Relaxed structures: IrGe2

One point defect at a time was put into IrGe2: Ge vacancy; Ir vacancy. The perfect cell has 24 atoms. Its lattice was held, and the atoms relaxed.

IrGe2 (Fm-3m), relaxed in rev-vdW-DF2 (CP2K):
{"group": "Fm-3m", "cell": {"a": 6.0}, "sites": [["Ge", "8c", 0.25, 0.25, 0.25], ["Ir", "4a", 0, 0, 0]]}

A neutral Ge vacancy in IrGe2 (Fm-3m), 24-atom cell, relaxed in r2SCAN (our DFT code):
{"group": "F-43m", "cell": {"a": 11.839}, "sites": [["Ge", "4b", 0, 0, 0.5], ["Ge", "4c", 0.25, 0.25, 0.25], ["Ge", "4d", 0.25, 0.25, 0.75], ["Ge", "24f", 0, 0, 0.2443], ["Ge", "24g", 0.0021, 0.25, 0.75], ["Ir", "16e", 0.1254, 0.1254, 0.6254], ["Ir", "16e", 0.13, 0.13, 0.13]]}

A neutral Ge vacancy in IrGe2 (Fm-3m), 24-atom cell, relaxed in PBEsol (our DFT code):
{"group": "F-43m", "cell": {"a": 11.813}, "sites": [["Ge", "4b", 0, 0, 0.5], ["Ge", "4c", 0.25, 0.25, 0.25], ["Ge", "4d", 0.25, 0.25, 0.75], ["Ge", "24f", 0, 0, 0.2441], ["Ge", "24g", 0.0022, 0.25, 0.75], ["Ir", "16e", 0.1251, 0.1251, 0.6251], ["Ir", "16e", 0.1297, 0.1297, 0.1297]]}

A neutral Ge vacancy in IrGe2 (Fm-3m), 24-atom cell, relaxed in rev-vdW-DF2 (CP2K):
{"group": "F-43m", "cell": {"a": 12.001}, "sites": [["Ge", "4b", 0, 0, 0.5], ["Ge", "4c", 0.25, 0.25, 0.25], ["Ge", "4d", 0.25, 0.25, 0.75], ["Ge", "24f", 0, 0, 0.2422], ["Ge", "24g", 0.0027, 0.25, 0.75], ["Ir", "16e", 0.1249, 0.1249, 0.6249], ["Ir", "16e", 0.1297, 0.1297, 0.1297]]}

A neutral Ir vacancy in IrGe2 (Fm-3m), 24-atom cell, relaxed in r2SCAN (our DFT code):
{"group": "I-42m", "cell": {"a": 8.371, "c": 11.839}, "sites": [["Ge", "16j", 0.0166, 0.2517, 0.6269], ["Ge", "16j", 0.0309, 0.2497, 0.8761], ["Ir", "2b", 0, 0, 0.5], ["Ir", "4c", 0, 0.5, 0], ["Ir", "8i", 0.2161, 0.2161, 0.237]]}

A neutral Ir vacancy in IrGe2 (Fm-3m), 24-atom cell, relaxed in PBEsol (our DFT code):
{"group": "I-42m", "cell": {"a": 8.353, "c": 11.813}, "sites": [["Ge", "16j", 0.0149, 0.2514, 0.6266], ["Ge", "16j", 0.0273, 0.2482, 0.8768], ["Ir", "2b", 0, 0, 0.5], ["Ir", "4c", 0, 0.5, 0], ["Ir", "8i", 0.2196, 0.2196, 0.2386]]}

A neutral Ir vacancy in IrGe2 (Fm-3m), 24-atom cell, relaxed in rev-vdW-DF2 (CP2K):
{"group": "I-42m", "cell": {"a": 8.486, "c": 12.001}, "sites": [["Ge", "16j", 0.0142, 0.2515, 0.6267], ["Ge", "16j", 0.0261, 0.2475, 0.8771], ["Ir", "2b", 0, 0, 0.5], ["Ir", "4c", 0, 0.5, 0], ["Ir", "8i", 0.2201, 0.2201, 0.2386]]}
